Relaxed structures from a DFT study of interstitial O in amorphous In-Ga-Zn oxide (In:Ga:Zn = 3:1:1)

They can include metastable forms and reference structures, such as a clean host or a free molecule. Learned potentials proposed many of the starting structures, and made any amorphous part.

A periodic cell (Ga14In42O99Zn14), relaxed in r2SCAN:
169
Lattice="13.011 0 0 0 13.011 0 0 0 13.011" pbc="T T T"
Zn 1.062 8.167 0.109
O 5.087 9.79 0.162
In 6.101 0.845 0.491
In 1.397 2.84 0.488
O 12.598 9.395 0.464
In 10.959 3.44 0.617
O 2.574 4.658 0.755
Ga 3.57 10.796 0.838
In 8.835 11.349 0.762
Zn 6.546 8.711 0.908
O 12.765 0.34 0.996
In 4.371 3.564 1.031
O 6.167 5.103 1.088
In 0.123 11.339 1.225
In 7.581 3.516 1.339
Zn 10.853 8.953 1.311
O 10.063 1.699 1.521
O 9.411 4.646 1.483
O 2.168 11.839 1.497
O 10.731 11.041 1.628
O 4.848 12.332 1.584
O 12.79 3.517 1.668
O 8 9.658 1.718
O 7.692 12.866 1.716
O 5.835 2.384 1.874
O 1.354 7.54 1.894
O 2.624 2.18 2.115
Zn 11.614 0.878 2.388
In 2.225 5.842 2.518
O 5.842 7.735 2.53
O 3.404 9.681 2.507
In 3.176 0.201 2.679
Ga 5.772 5.92 2.734
O 12.526 2.662 2.845
Zn 8.849 1.134 2.918
O 4.113 5.026 2.95
O 10.491 8.744 3.198
O 0.084 10.496 3.165
In 6.305 12.214 3.245
O 8.062 3.068 3.277
In 1.601 9.025 3.411
Ga 4.818 9.015 3.398
In 8.185 8.894 3.707
In 10.92 10.768 3.724
In 1.384 2.541 3.911
In 9.831 4.116 3.866
O 1.477 4.576 3.917
O 11.447 5.349 3.88
O 6.107 10.252 3.907
O 8.712 6.78 3.958
O 11.777 12.804 4.004
Zn 10.645 7.081 4.075
O 4.71 0.256 4.156
O 7.763 0.305 4.432
O 1.769 0.41 4.368
O 6.199 5.305 4.404
O 8.927 10.792 4.351
O 10.008 2.096 4.537
O 1.713 7.224 4.582
In 0.537 11.793 4.896
In 4.436 4.299 4.984
In 0.186 5.729 5.048
O 4.342 8.558 5.114
In 7.728 2.281 5.203
O 3.142 2.589 5.326
O 1.53 9.998 5.358
Ga 4.476 1.24 5.643
In 11.383 1.064 5.68
O 0.087 2.397 5.688
O 8.634 4.219 5.728
In 7.633 6.192 5.669
O 11.913 7.363 5.701
O 7.309 8.399 5.705
Ga 8.327 11.882 5.698
O 11.749 10.655 5.786
O 5.712 2.635 5.96
In 5.669 9.849 6.107
In 2.959 7.575 6.296
O 6.586 11.771 6.346
O 3.666 5.53 6.448
In 12.992 9.037 6.399
O 9.858 12.737 6.468
In 1.707 1.24 6.603
O 0.128 12.873 6.832
O 3.585 0.389 7.04
O 0.723 5.183 6.973
O 10.96 4.763 7.067
O 8.051 2.058 7.293
Ga 9.493 3.651 7.313
O 8.999 6.757 7.339
O 8.9 10.555 7.259
Ga 10.666 11.01 7.28
O 6.551 5.415 7.383
O 10.809 2.197 7.529
In 12.567 3.529 7.513
In 11.089 6.731 7.531
O 1.348 8.043 7.564
O 4.041 10.377 7.621
In 8.269 8.68 7.672
In 2.52 4.554 7.903
O 11.275 9.095 7.863
In 6.459 3.347 7.972
O 4.257 7.558 8.025
O 1.504 2.698 8.121
O 6.416 9.485 8.151
In 9.432 0.767 8.321
Zn 6.732 11.439 8.259
Ga 3.652 12.042 8.345
Ga 5.069 5.961 8.386
O 4.522 4.138 8.736
Zn 0.003 12.554 8.802
O 8.538 4.068 8.872
Ga 4.643 9.132 8.939
O 10.985 11.999 8.86
O 1.974 12.023 9.195
In 8.055 6.006 9.33
O 8.024 12.498 9.257
O 5.231 12.204 9.387
O 11.926 6.929 9.489
O 12.389 3.741 9.624
O 2.269 5.742 9.607
In 1.451 7.7 9.603
Ga 11.558 8.771 9.639
O 8.826 7.91 9.667
O 6.341 2.484 9.949
O 6.082 6.371 9.885
Zn 6.522 0.58 10.06
O 12.74 0.919 10.137
O 3.311 1.836 10.118
O 2.999 9.04 10.119
In 1.277 2.394 10.221
O 0.201 9.393 10.236
O 9.453 1.683 10.26
Zn 11.242 2.339 10.265
In 9.46 11.64 10.51
O 5.43 9.238 10.639
Ga 4.651 2.935 10.675
Zn 8.17 3.155 10.806
O 10.491 9.779 10.771
In 12.582 5.376 10.943
In 1.922 10.787 10.921
O 8.04 5.081 11.438
In 5.745 11.085 11.487
In 8.662 8.666 11.567
Zn 3.311 0.591 11.71
O 1.14 3.982 11.653
In 2.694 5.522 11.728
O 0.97 6.871 11.655
O 4.564 4.417 11.76
Ga 4.006 8.732 11.835
Zn 12.059 10.166 11.817
O 7.975 10.573 11.817
O 6.639 12.869 11.823
O 0.221 11.694 11.921
O 3.647 11.744 11.92
In 6.014 5.988 11.953
Ga 12.751 0.512 12.125
O 1.494 1.296 12.143
O 11.51 2.006 12.199
O 11.038 5.006 12.244
O 4.127 6.988 12.302
O 10.033 12.401 12.303
Zn 9.541 1.208 12.53
O 4.523 1.939 12.499
O 7.935 2.337 12.666
O 7.377 7.409 12.71
O 2.463 9.528 12.685
In 9.284 6.029 12.905
O 10.119 7.898 12.883

A periodic cell (Ga14In42O99Zn14), relaxed in HSE06:
169
Lattice="13.011 0 0 0 13.011 0 0 0 13.011" pbc="T T T"
Zn 1.07 8.159 0.111
O 5.082 9.795 0.161
In 6.098 0.837 0.505
In 1.427 2.877 0.492
O 12.603 9.395 0.456
In 10.957 3.429 0.608
O 2.613 4.665 0.751
Ga 3.567 10.793 0.84
In 8.818 11.329 0.772
Zn 6.541 8.696 0.916
O 12.729 0.276 0.98
In 4.399 3.576 1.028
O 6.163 5.094 1.097
In 0.145 11.313 1.218
In 7.593 3.521 1.346
Zn 10.852 8.947 1.311
O 10.073 1.701 1.541
O 9.413 4.639 1.45
O 2.175 11.845 1.494
O 10.704 11.016 1.633
O 4.841 12.351 1.595
O 12.782 3.459 1.65
O 7.988 9.648 1.737
O 7.677 12.847 1.723
O 5.853 2.391 1.857
O 1.391 7.542 1.901
O 2.62 2.183 2.119
Zn 11.627 0.86 2.388
In 2.239 5.84 2.514
O 5.784 7.731 2.517
O 3.396 9.695 2.52
In 3.163 0.208 2.679
Ga 5.758 5.924 2.733
O 12.566 2.632 2.814
Zn 8.835 1.122 2.916
O 4.108 5.029 2.976
O 10.522 8.738 3.206
O 0.098 10.501 3.158
O 8.083 3.065 3.282
In 6.285 12.226 3.258
In 1.605 9.028 3.419
Ga 4.811 9.028 3.408
In 8.201 8.916 3.722
In 10.938 10.756 3.719
In 1.394 2.557 3.919
In 9.858 4.062 3.894
O 1.414 4.59 3.864
O 11.424 5.331 3.92
O 6.096 10.267 3.908
O 8.695 6.832 3.974
O 11.778 12.792 4.018
Zn 10.631 7.072 4.085
O 4.694 0.272 4.153
O 7.749 0.304 4.439
O 1.762 0.419 4.37
O 6.208 5.315 4.396
O 8.953 10.792 4.359
O 10.008 2.068 4.555
O 1.699 7.239 4.595
In 0.535 11.798 4.899
In 4.466 4.313 5.004
In 0.188 5.74 5.048
O 4.33 8.582 5.123
In 7.733 2.276 5.208
O 3.142 2.618 5.317
O 1.505 10.004 5.354
Ga 4.457 1.26 5.634
In 11.389 1.051 5.691
O 0.083 2.395 5.692
O 8.652 4.218 5.724
In 7.637 6.199 5.663
O 11.913 7.352 5.719
O 7.298 8.409 5.71
Ga 8.338 11.874 5.699
O 11.756 10.651 5.793
O 5.714 2.636 5.951
In 5.675 9.85 6.108
In 2.96 7.578 6.294
O 6.603 11.752 6.343
O 3.64 5.538 6.425
In 12.991 9.028 6.397
O 9.855 12.737 6.482
In 1.696 1.254 6.603
O 0.134 12.883 6.831
O 0.724 5.154 6.948
O 3.569 0.405 7.029
O 10.95 4.765 7.143
O 8.044 2.068 7.292
Ga 9.484 3.649 7.323
O 6.538 5.414 7.346
O 8.989 6.773 7.341
O 8.915 10.537 7.253
Ga 10.671 11.004 7.285
O 10.805 2.197 7.523
In 12.563 3.531 7.521
In 11.071 6.738 7.536
O 1.351 8.042 7.559
O 4.053 10.392 7.618
In 8.253 8.685 7.671
In 2.518 4.562 7.894
O 11.294 9.089 7.866
In 6.454 3.36 7.973
O 4.256 7.559 8.023
O 1.507 2.708 8.122
O 6.411 9.488 8.149
In 9.424 0.769 8.318
Zn 6.721 11.444 8.259
Ga 3.652 12.054 8.335
Ga 5.079 5.966 8.371
O 4.521 4.156 8.697
Zn 0.006 12.556 8.807
O 8.501 4.081 8.858
Ga 4.637 9.14 8.928
O 10.984 11.992 8.864
O 1.982 12.01 9.191
In 8.063 6.013 9.332
O 8.037 12.489 9.262
O 5.228 12.221 9.371
O 11.901 6.92 9.492
O 12.411 3.734 9.636
O 2.259 5.745 9.594
In 1.465 7.704 9.594
Ga 11.567 8.763 9.639
O 8.802 7.916 9.667
O 6.328 2.481 9.942
O 6.097 6.355 9.868
Zn 6.531 0.572 10.064
O 12.768 0.926 10.148
O 3.299 1.858 10.144
O 2.993 9.043 10.113
O 9.455 1.702 10.231
In 1.278 2.413 10.226
O 0.208 9.374 10.235
Zn 11.256 2.322 10.271
In 9.457 11.62 10.512
O 5.408 9.268 10.631
Ga 4.662 2.913 10.711
Zn 8.167 3.154 10.805
O 10.496 9.771 10.767
In 12.593 5.378 10.937
In 1.935 10.786 10.913
O 8.056 5.095 11.428
In 5.735 11.087 11.5
O 0.98 6.862 11.645
In 8.656 8.658 11.566
Zn 3.295 0.6 11.732
O 1.161 3.996 11.656
O 4.578 4.423 11.749
In 2.708 5.524 11.705
Ga 4.005 8.739 11.828
Zn 12.077 10.169 11.803
O 7.968 10.555 11.819
O 6.607 12.868 11.834
In 6.021 5.994 11.934
O 0.242 11.694 11.898
O 3.642 11.748 11.917
Ga 12.77 0.511 12.131
O 1.486 1.325 12.171
O 11.494 1.984 12.205
O 11.067 5.001 12.249
O 4.134 6.988 12.258
O 9.978 12.384 12.305
O 4.531 1.947 12.511
Zn 9.544 1.197 12.55
O 7.952 2.349 12.675
O 7.364 7.409 12.695
O 2.469 9.529 12.679
In 9.304 6.015 12.884
O 10.094 7.888 12.886

A periodic cell (Ga14In42O99Zn14, charge -1, net moment 1 μB), relaxed in r2SCAN:
169
Lattice="13.011 0 0 0 13.011 0 0 0 13.011" pbc="T T T"
Zn 1.03 8.121 0.176
O 5.124 9.743 0.151
In 6.136 0.812 0.438
In 1.312 2.868 0.452
O 12.484 9.359 0.469
O 2.544 4.652 0.701
In 8.864 11.379 0.743
Ga 3.627 10.79 0.81
In 11.139 3.358 0.911
Zn 6.632 8.71 0.899
O 12.84 0.256 1.041
In 4.316 3.453 1.044
O 6.119 5.126 1.094
In 0.154 11.235 1.235
In 7.52 3.529 1.34
Zn 10.83 8.711 1.296
O 10.057 1.603 1.547
O 9.421 4.55 1.513
O 8.198 9.614 1.586
O 2.188 11.697 1.626
O 4.811 12.313 1.553
O 7.658 12.828 1.705
O 5.844 2.301 1.825
O 10.736 11.358 1.761
O 12.92 3.116 1.933
O 2.63 2.146 2.024
O 1.149 7.492 1.985
Zn 11.325 0.308 2.176
In 2.336 5.853 2.435
O 3.438 9.635 2.474
In 3.159 0.224 2.68
Ga 5.576 6.005 2.712
O 3.99 7.11 2.723
O 6.386 7.797 2.672
Zn 8.793 1.195 2.935
O 4.144 4.592 2.889
O 10.402 8.662 3.142
O 0.025 10.408 3.166
In 6.268 12.171 3.23
O 7.934 3.09 3.304
Ga 4.837 8.75 3.365
In 1.624 8.999 3.422
In 1.17 2.626 3.65
In 8.105 8.816 3.626
O 11.47 5.262 3.837
O 6.038 10.201 3.843
In 10.888 10.667 3.757
In 9.603 4.324 3.91
O 1.551 4.644 3.917
O 11.713 12.762 4.018
O 8.828 6.449 4.052
Zn 10.684 7.035 4.098
O 4.68 0.216 4.158
O 1.633 0.491 4.227
O 8.887 10.698 4.34
O 7.755 0.265 4.409
O 6.012 5.465 4.439
O 9.929 2.203 4.523
O 1.452 7.418 4.838
In 0.486 11.818 4.862
In 4.365 4.246 4.954
In 0.156 5.697 5.027
O 4.318 8.568 5.144
In 7.705 2.225 5.229
O 3.095 2.539 5.281
O 1.567 10.112 5.321
O 0.003 2.49 5.51
In 11.313 1.111 5.589
Ga 4.436 1.22 5.638
O 7.343 8.359 5.648
In 7.526 6.167 5.697
O 11.824 7.327 5.715
Ga 8.339 11.836 5.674
O 8.47 4.173 5.823
O 11.767 10.571 5.779
O 5.678 2.599 5.971
In 5.659 9.853 6.039
In 2.975 7.545 6.333
In 0.073 8.936 6.272
O 6.59 11.747 6.313
In 1.651 1.326 6.418
O 3.582 5.489 6.419
O 9.861 12.705 6.429
O 0.093 12.955 6.775
O 3.489 0.359 6.989
O 0.645 5.192 6.988
O 10.88 4.748 7.068
O 8.909 10.526 7.242
O 8.02 1.983 7.326
Ga 9.439 3.613 7.331
Ga 10.689 10.936 7.27
O 8.942 6.721 7.357
O 10.785 2.175 7.488
In 12.499 3.526 7.496
O 6.496 5.406 7.452
In 11.041 6.716 7.55
O 1.373 8.092 7.613
O 4.019 10.366 7.613
In 8.259 8.658 7.651
In 2.459 4.54 7.887
O 11.27 9.046 7.864
In 6.432 3.322 7.959
O 1.43 2.676 8.062
O 4.252 7.515 8.062
O 6.394 9.462 8.091
Zn 6.704 11.419 8.228
In 9.458 0.715 8.306
Ga 3.599 12.037 8.305
Ga 5.025 5.918 8.485
O 4.466 4.097 8.745
Zn 0.004 12.581 8.737
O 10.986 11.97 8.832
O 8.498 4.028 8.894
Ga 4.625 9.126 8.912
O 1.941 11.998 9.197
O 8.015 12.465 9.228
In 8.021 5.981 9.33
O 5.199 12.192 9.345
O 11.891 6.887 9.521
O 12.332 3.723 9.624
O 2.279 5.744 9.591
In 1.426 7.681 9.627
Ga 11.547 8.738 9.636
O 8.794 7.891 9.662
O 6.32 2.454 9.932
Zn 6.498 0.552 10.006
O 6.065 6.32 9.954
O 3.299 1.783 10.081
O 2.985 9.023 10.131
O 12.726 0.877 10.155
In 1.273 2.333 10.177
O 9.475 1.641 10.269
O 0.179 9.364 10.266
Zn 11.254 2.318 10.354
In 9.44 11.612 10.496
O 5.415 9.218 10.61
Ga 4.627 2.901 10.658
Zn 8.154 3.103 10.798
O 10.477 9.755 10.768
In 1.913 10.75 10.912
In 12.57 5.331 10.979
O 8.07 5.028 11.441
In 5.771 11.043 11.459
O 1.16 3.941 11.578
In 8.675 8.612 11.579
Zn 3.306 0.559 11.697
O 4.553 4.376 11.747
In 2.702 5.493 11.704
O 0.96 6.845 11.678
Ga 3.999 8.702 11.829
Zn 12.043 10.158 11.8
O 7.984 10.537 11.777
O 6.649 12.83 11.769
O 3.643 11.703 11.937
In 6.012 5.943 12.019
O 0.245 11.646 11.96
O 1.502 1.275 12.141
Ga 12.784 0.474 12.157
O 11.559 1.977 12.295
O 4.12 6.962 12.278
O 10.039 12.402 12.279
O 4.538 1.887 12.45
O 11.173 4.876 12.42
Zn 9.572 1.245 12.522
O 7.92 2.31 12.674
O 7.396 7.373 12.701
O 2.448 9.488 12.712
O 10.174 7.75 12.797
In 9.357 5.875 12.882

A periodic cell (Ga14In42O99Zn14, charge -1, net moment 1 μB), relaxed in HSE06:
169
Lattice="13.011 0 0 0 13.011 0 0 0 13.011" pbc="T T T"
O 5.104 9.775 0.139
Zn 1.038 8.116 0.172
In 6.137 0.834 0.435
In 1.342 2.903 0.459
O 12.5 9.37 0.468
O 2.578 4.662 0.71
Ga 3.637 10.868 0.713
In 8.827 11.381 0.744
In 11.149 3.319 0.902
Zn 6.605 8.716 0.92
O 12.84 0.186 1.033
In 4.326 3.456 1.093
O 6.12 5.133 1.101
In 0.232 11.209 1.228
In 7.53 3.553 1.341
Zn 10.819 8.781 1.303
O 10.063 1.578 1.548
O 9.449 4.53 1.486
O 4.8 12.343 1.537
O 8.151 9.646 1.61
O 2.246 11.616 1.699
O 7.631 12.827 1.704
O 5.873 2.314 1.814
O 10.683 11.298 1.759
O 12.924 3.075 1.909
O 2.628 2.133 2.03
O 1.154 7.476 1.98
Zn 11.312 0.241 2.14
In 2.375 5.866 2.459
O 3.396 9.522 2.487
In 3.146 0.219 2.687
Ga 5.555 6.011 2.719
O 3.999 7.163 2.68
O 6.405 7.802 2.706
Zn 8.783 1.213 2.933
O 4.149 4.591 2.91
O 10.383 8.661 3.16
O 0.004 10.408 3.155
In 6.252 12.187 3.224
O 7.951 3.11 3.302
Ga 4.86 8.713 3.426
In 1.533 8.952 3.447
In 1.161 2.618 3.64
In 8.116 8.825 3.627
In 10.872 10.668 3.764
In 9.61 4.323 3.927
O 1.512 4.632 3.866
O 11.467 5.256 3.881
O 5.97 10.235 3.856
O 11.693 12.746 4.02
O 4.671 0.225 4.147
O 8.843 6.419 4.071
Zn 10.686 7.034 4.121
O 1.621 0.477 4.222
O 7.738 0.278 4.41
O 6.003 5.482 4.446
O 8.88 10.699 4.355
O 9.92 2.201 4.534
O 1.491 7.361 4.817
In 0.466 11.814 4.861
In 4.38 4.243 4.958
In 0.171 5.684 5.026
In 7.716 2.237 5.23
O 4.332 8.553 5.191
O 3.097 2.539 5.279
O 1.504 10.081 5.314
O 13.009 2.468 5.5
In 11.303 1.108 5.578
Ga 4.433 1.228 5.628
O 7.353 8.363 5.633
In 7.527 6.165 5.689
O 11.849 7.326 5.736
Ga 8.332 11.852 5.668
O 8.482 4.173 5.832
O 11.748 10.575 5.788
O 5.686 2.597 5.966
In 5.666 9.864 6.043
In 2.97 7.52 6.335
In 0.039 8.953 6.333
O 6.599 11.741 6.32
In 1.652 1.33 6.406
O 3.556 5.472 6.402
O 9.847 12.71 6.439
O 0.109 12.95 6.764
O 3.487 0.362 6.974
O 0.648 5.153 6.967
O 10.88 4.741 7.141
O 8.022 1.997 7.329
Ga 9.434 3.61 7.344
O 8.907 10.517 7.259
Ga 10.674 10.951 7.275
O 6.495 5.406 7.432
O 8.943 6.736 7.36
O 10.787 2.169 7.479
In 12.501 3.513 7.501
In 11.034 6.712 7.55
O 1.372 8.073 7.607
In 8.249 8.658 7.642
O 4.031 10.373 7.604
In 2.46 4.538 7.886
O 11.29 9.053 7.872
In 6.435 3.335 7.955
O 1.436 2.673 8.055
O 4.232 7.496 8.081
O 6.391 9.45 8.08
Zn 6.717 11.414 8.231
In 9.453 0.724 8.31
Ga 3.611 12.042 8.289
Ga 5.048 5.92 8.488
O 4.471 4.114 8.727
Zn 0.016 12.594 8.728
O 10.977 11.976 8.836
O 8.477 4.045 8.893
Ga 4.616 9.123 8.894
O 1.956 11.985 9.178
O 8.03 12.465 9.239
In 8.043 5.993 9.341
O 5.208 12.199 9.328
O 11.865 6.876 9.523
O 12.37 3.705 9.632
O 2.233 5.723 9.591
In 1.441 7.676 9.621
Ga 11.546 8.726 9.643
O 8.788 7.902 9.661
O 6.314 2.459 9.921
O 6.094 6.307 9.95
Zn 6.503 0.555 10.006
O 3.294 1.823 10.097
O 2.975 9.026 10.116
O 12.764 0.878 10.161
In 1.276 2.355 10.18
O 9.485 1.667 10.25
O 0.182 9.342 10.258
Zn 11.279 2.296 10.361
In 9.441 11.587 10.494
O 5.387 9.247 10.594
Ga 4.638 2.92 10.665
Zn 8.157 3.123 10.796
O 10.486 9.745 10.778
In 1.915 10.748 10.878
In 12.603 5.324 10.965
O 8.115 5.069 11.448
In 5.785 11.043 11.445
O 1.181 3.95 11.588
In 8.652 8.599 11.58
Zn 3.307 0.602 11.705
O 4.566 4.407 11.719
In 2.714 5.495 11.701
O 0.971 6.841 11.668
Ga 3.991 8.716 11.816
Zn 12.067 10.162 11.792
O 7.974 10.523 11.758
O 6.614 12.835 11.774
O 0.277 11.645 11.939
O 3.631 11.732 11.913
In 6.012 5.961 12.018
Ga 12.815 0.472 12.172
O 1.504 1.303 12.164
O 4.114 6.976 12.24
O 11.556 1.944 12.297
O 9.979 12.39 12.278
O 11.23 4.862 12.423
Zn 9.565 1.24 12.518
O 4.545 1.924 12.462
O 7.929 2.336 12.674
O 7.331 7.423 12.678
O 2.448 9.512 12.689
O 10.119 7.763 12.841
In 9.432 5.853 12.871

A periodic cell (Ga14In42O99Zn14, charge -1, net moment 1 μB), relaxed in HSE06:
169
Lattice="13.011 0 0 0 13.011 0 0 0 13.011" pbc="T T T"
O 5.101 9.748 0.148
Zn 1.021 8.127 0.163
In 1.344 2.869 0.445
In 6.109 0.801 0.462
O 12.495 9.387 0.467
O 2.573 4.646 0.69
In 8.815 11.384 0.745
In 11.154 3.322 0.893
Zn 6.608 8.716 0.896
Ga 3.617 10.734 0.885
O 12.794 0.213 1.01
In 4.338 3.479 1.027
O 6.147 5.112 1.105
In 0.229 11.24 1.215
In 7.553 3.515 1.332
Zn 10.827 8.791 1.309
O 10.055 1.593 1.546
O 9.45 4.525 1.484
O 8.123 9.653 1.625
O 2.214 11.737 1.58
O 4.824 12.313 1.576
O 7.637 12.839 1.719
O 5.848 2.333 1.802
O 10.67 11.296 1.763
O 12.938 3.108 1.898
O 2.643 2.164 2.03
O 1.161 7.507 1.979
Zn 11.287 0.239 2.14
In 2.236 5.817 2.399
O 3.467 9.563 2.505
In 3.151 0.228 2.664
Ga 5.673 5.98 2.722
O 3.989 6.906 2.727
O 6.332 7.806 2.688
Zn 8.791 1.205 2.946
O 4.126 4.63 2.924
O 0.037 10.424 3.145
O 10.369 8.67 3.16
O 7.946 3.096 3.302
In 6.255 12.192 3.251
Ga 4.85 8.781 3.399
In 1.638 9.017 3.421
In 1.152 2.616 3.638
In 8.082 8.887 3.636
In 10.894 10.664 3.765
In 9.614 4.312 3.918
O 1.489 4.635 3.883
O 11.465 5.264 3.874
O 6.049 10.223 3.878
O 8.828 6.393 4.046
O 11.7 12.75 4.016
O 4.665 0.238 4.149
Zn 10.661 7.036 4.107
O 1.626 0.502 4.214
O 7.738 0.28 4.429
O 6.053 5.424 4.439
O 8.904 10.721 4.361
O 9.927 2.196 4.529
O 1.454 7.429 4.83
In 0.479 11.829 4.853
In 4.395 4.258 4.992
In 0.156 5.715 5.033
In 7.717 2.239 5.238
O 4.346 8.535 5.16
O 3.103 2.564 5.285
O 1.541 10.12 5.314
O 13.007 2.476 5.502
In 11.308 1.105 5.583
Ga 4.427 1.237 5.63
O 7.364 8.352 5.631
In 7.554 6.159 5.697
O 11.826 7.332 5.729
Ga 8.34 11.851 5.684
O 8.499 4.166 5.834
O 11.767 10.569 5.785
O 5.686 2.603 5.974
In 5.671 9.845 6.056
In 2.968 7.543 6.331
In 0.072 8.941 6.272
O 6.601 11.729 6.324
In 1.65 1.34 6.406
O 3.553 5.497 6.401
O 9.857 12.712 6.444
O 0.108 12.96 6.759
O 3.48 0.367 6.972
O 0.648 5.167 6.966
O 10.879 4.752 7.156
O 8.918 10.517 7.25
O 8.02 1.994 7.336
Ga 10.69 10.933 7.277
Ga 9.439 3.608 7.352
O 6.49 5.401 7.417
O 8.944 6.737 7.368
O 10.787 2.174 7.482
In 12.501 3.522 7.496
In 11.039 6.726 7.555
O 1.37 8.087 7.604
O 4.038 10.369 7.606
In 8.26 8.662 7.65
In 2.458 4.548 7.884
O 11.28 9.044 7.872
In 6.431 3.332 7.966
O 1.437 2.685 8.051
O 4.244 7.51 8.067
O 6.398 9.446 8.084
Zn 6.701 11.415 8.237
In 9.457 0.716 8.309
Ga 3.605 12.043 8.287
Ga 5.046 5.923 8.472
O 4.465 4.122 8.718
Zn 0.018 12.581 8.727
O 10.983 11.965 8.835
O 8.469 4.044 8.894
Ga 4.619 9.126 8.907
O 1.953 11.979 9.178
O 8.03 12.457 9.24
In 8.044 5.992 9.343
O 5.202 12.208 9.322
O 11.874 6.882 9.527
O 12.37 3.713 9.627
O 2.246 5.742 9.583
In 1.434 7.689 9.619
Ga 11.553 8.734 9.641
O 8.779 7.901 9.668
O 6.309 2.452 9.928
O 6.09 6.295 9.942
Zn 6.509 0.544 10.021
O 12.753 0.884 10.146
O 3.291 1.812 10.097
O 2.977 9.024 10.127
O 9.481 1.665 10.242
In 1.276 2.349 10.171
Zn 11.272 2.305 10.342
O 0.184 9.346 10.266
In 9.432 11.583 10.501
O 5.393 9.248 10.603
Ga 4.638 2.886 10.69
Zn 8.155 3.118 10.793
O 10.482 9.745 10.775
In 1.934 10.759 10.907
In 12.601 5.324 10.965
O 8.113 5.065 11.449
In 5.732 11.054 11.476
O 1.19 3.945 11.578
In 8.657 8.603 11.585
Zn 3.293 0.559 11.703
In 2.716 5.496 11.681
O 0.972 6.834 11.671
O 4.574 4.381 11.752
Ga 3.99 8.711 11.823
Zn 12.06 10.171 11.789
O 7.971 10.522 11.783
O 6.616 12.828 11.791
O 0.266 11.652 11.924
O 3.641 11.703 11.907
In 6.023 5.955 12.007
O 1.495 1.288 12.145
Ga 12.793 0.474 12.151
O 4.126 6.962 12.236
O 11.546 1.962 12.279
O 9.982 12.39 12.278
O 11.23 4.878 12.427
Zn 9.566 1.24 12.514
O 4.532 1.891 12.46
O 7.926 2.325 12.661
O 7.348 7.403 12.687
O 2.449 9.487 12.713
In 9.425 5.86 12.878
O 10.118 7.77 12.852
